Relaxed surfaces of CsCuZrS3 (Cmcm)

Miller indices refer to the conventional cell with roughly a = 3.8 Å, b = 15.5 Å, c = 9.8 Å. A slab's termination, or an adsorbate's site, needn't be the most stable one. Unless it was free, the lattice is the bulk crystal's, which may come from another functional.

A (130) slab (8 Cs, 8 Cu, 24 S and 8 Zr atoms), relaxed in r2SCAN with the first 22 atoms held:
48
Lattice="9.6149 0 0 0 9.86 0 0 0 27.9808" pbc="T T F"
Cs 8.372 7.395 11.772
S 5.399 5.444 11.942
S 5.399 9.346 11.942
S 2.228 7.395 11.967
Zr 2.906 0 12.463
Zr 2.906 4.93 12.463
S 0.412 0.514 12.983
S 3.583 2.465 12.959
S 0.412 4.416 12.983
Cs 7.054 2.465 13.153
Cu 1.364 2.465 13.681
Cu 2.211 7.395 14.3
Cs 6.136 7.395 14.828
S 3.163 5.444 14.997
S 9.607 7.395 15.022
S 3.163 9.346 14.997
Zr 0.669 0 15.518
Zr 0.669 4.93 15.518
S 7.79 0.514 16.039
S 1.346 2.465 16.014
S 7.79 4.416 16.039
Cs 4.817 2.465 16.208
Cs 0.972 7.395 8.505
Cu 6.617 7.395 8.698
S 7.529 5.406 8.818
S 7.529 9.384 8.818
S 4.395 7.395 8.881
S 5.663 2.465 9.55
Zr 5.235 4.975 9.567
Zr 5.235 9.815 9.567
Cs 9.338 2.465 9.679
S 2.673 0.472 9.928
S 2.673 4.458 9.928
Cu 3.551 2.465 10.629
Cu 4.419 7.395 11.215
Cu 8.77 2.465 16.766
Cu 0.023 7.395 17.352
S 0.902 5.402 18.052
S 0.902 9.388 18.052
Cs 3.851 7.395 18.301
Zr 7.955 0.045 18.414
Zr 7.955 4.885 18.414
S 7.527 7.395 18.431
S 8.795 2.465 19.099
S 5.661 0.476 19.163
S 5.661 4.454 19.163
Cu 6.572 2.465 19.282
Cs 2.603 2.465 19.476

A (010) slab (4 Cs, 4 Cu, 12 S and 4 Zr atoms), relaxed in r2SCAN:
24
Lattice="3.7862 0 0 0 9.86 0 0 0 31.648" pbc="T T F"
Cs 0 2.465 8.59
S 0 5.427 10.228
S 0 9.363 10.228
S 1.893 2.465 11.165
Cu 0 7.395 11.366
Zr 1.893 4.968 11.936
Zr 1.893 9.822 11.936
Cu 0 2.465 12.524
S 1.893 7.395 12.759
S 0 0.496 13.656
S 0 4.434 13.656
Cs 0 7.395 15.705
Cs 1.893 2.465 15.943
S 1.893 5.426 17.992
S 1.893 9.364 17.992
S 0 2.465 18.889
Cu 1.893 7.395 19.124
Zr 0 0.038 19.712
Zr 0 4.892 19.712
Cu 1.893 2.465 20.282
S 0 7.395 20.483
S 1.893 0.497 21.42
S 1.893 4.433 21.42
Cs 1.893 7.395 23.057

A (011) slab (6 Cs, 6 Cu, 18 S and 6 Zr atoms), relaxed in r2SCAN:
36
Lattice="3.7862 0 0 0 18.3844 0 0 0 29.4256" pbc="T T F"
Cu 0 4.848 8.507
S 1.893 5.949 8.781
S 0 2.732 9.218
S 1.893 11.516 10.054
Zr 1.893 3.963 10.436
Cs 0 8.28 10.356
S 1.893 14.835 10.689
Cs 0 17.957 10.665
Zr 0 13.132 10.785
S 0 5.092 11.902
S 1.893 1.91 12.209
Cu 1.893 11.372 12.335
Cu 0 3.039 12.928
S 0 12.554 13.148
S 1.893 9.34 13.324
S 0 17.927 14.2
Zr 1.893 1.26 14.713
Cs 1.893 5.821 14.675
Zr 0 10.452 14.713
Cs 1.893 15.083 14.75
S 0 2.978 15.225
S 1.893 11.564 16.102
S 0 8.351 16.278
Cu 0 17.865 16.497
Cu 1.893 9.533 17.091
S 1.893 0.61 17.216
S 0 15.812 17.524
Zr 0 7.773 18.641
S 1.893 6.069 18.737
Cs 0 2.948 18.761
Zr 1.893 16.941 18.99
Cs 0 12.624 19.07
S 1.893 9.388 19.372
S 0 18.172 20.207
S 1.893 14.956 20.644
Cu 0 16.056 20.918

A (110) slab (6 Cs, 6 Cu, 18 S and 6 Zr atoms), relaxed in r2SCAN with the first 14 atoms held:
36
Lattice="7.9859 0 0 0 9.86 0 0 0 27.1662" pbc="T T F"
Cu 6.13 2.465 11.62
Cu 7.149 7.395 11.868
S 0.31 5.444 12.148
S 0.31 9.346 12.148
Cs 2.301 2.465 12.634
S 5.375 7.395 13.384
Zr 6.191 0 13.583
Zr 6.191 4.93 13.583
S 7.006 2.465 13.782
Cs 2.094 7.395 14.532
S 4.086 0.514 15.018
S 4.086 4.416 15.018
Cu 5.232 2.465 15.298
Cu 6.252 7.395 15.547
S 0.998 5.38 8.418
S 0.998 9.41 8.418
Cs 2.834 2.465 8.489
Cu 0.164 7.395 8.642
S 7.509 2.465 9.743
S 6.199 7.395 9.727
Zr 7.207 4.995 10.014
Zr 7.207 9.795 10.014
Cs 3.015 7.395 10.594
S 4.959 0.5 11.358
S 4.959 4.43 11.358
S 7.423 5.43 15.808
S 7.423 9.36 15.808
Cs 1.38 2.465 16.572
Zr 5.175 0.065 17.152
Zr 5.175 4.865 17.152
S 6.182 2.465 17.439
S 4.872 7.395 17.423
Cu 4.232 2.465 18.524
S 3.398 0.45 18.748
S 3.398 4.48 18.748
Cs 1.562 7.395 18.677

A (010) slab (8 Cs, 8 Cu, 24 S and 8 Zr atoms), relaxed in r2SCAN:
48
Lattice="7.5724 0 0 0 9.86 0 0 0 32.1453" pbc="T T F"
Cs 0.056 7.395 8.53
Cs 5.622 2.465 8.795
S 1.896 5.433 10.494
S 5.682 5.444 10.472
S 5.682 9.346 10.472
S 1.896 9.357 10.494
S 0.034 2.465 11.363
S 3.743 2.465 11.379
Cu 1.922 7.395 11.662
Cu 5.655 7.395 11.663
Zr 0.01 0.005 12.201
Zr 0.01 4.925 12.201
Zr 3.776 4.934 12.187
Zr 3.776 9.856 12.187
Cu 5.68 2.465 12.699
Cu 1.883 2.465 12.765
S 3.791 7.395 13.034
S 7.569 7.395 13.018
S 1.897 0.501 13.913
S 5.676 0.515 13.889
S 1.897 4.429 13.913
S 5.676 4.415 13.889
Cs 1.888 7.395 15.948
Cs 5.685 7.395 15.948
Cs 3.791 2.465 16.198
Cs 7.567 2.465 16.197
S 3.782 5.431 18.232
S 3.782 9.359 18.232
S 0.003 5.445 18.256
S 0.003 9.345 18.256
S 1.888 2.465 19.111
S 5.683 2.465 19.127
Cu 3.796 7.395 19.38
Cu 7.572 7.395 19.446
Zr 5.669 4.935 19.944
Zr 5.669 9.855 19.944
Zr 1.903 0.004 19.958
Zr 1.903 4.926 19.958
Cu 0.025 2.465 20.482
Cu 3.757 2.465 20.484
S 1.937 7.395 20.767
S 5.645 7.395 20.782
S 3.784 0.503 21.652
S 7.569 0.514 21.673
S 3.784 4.427 21.652
S 7.569 4.416 21.673
Cs 0.057 7.395 23.35
Cs 5.623 2.465 23.616
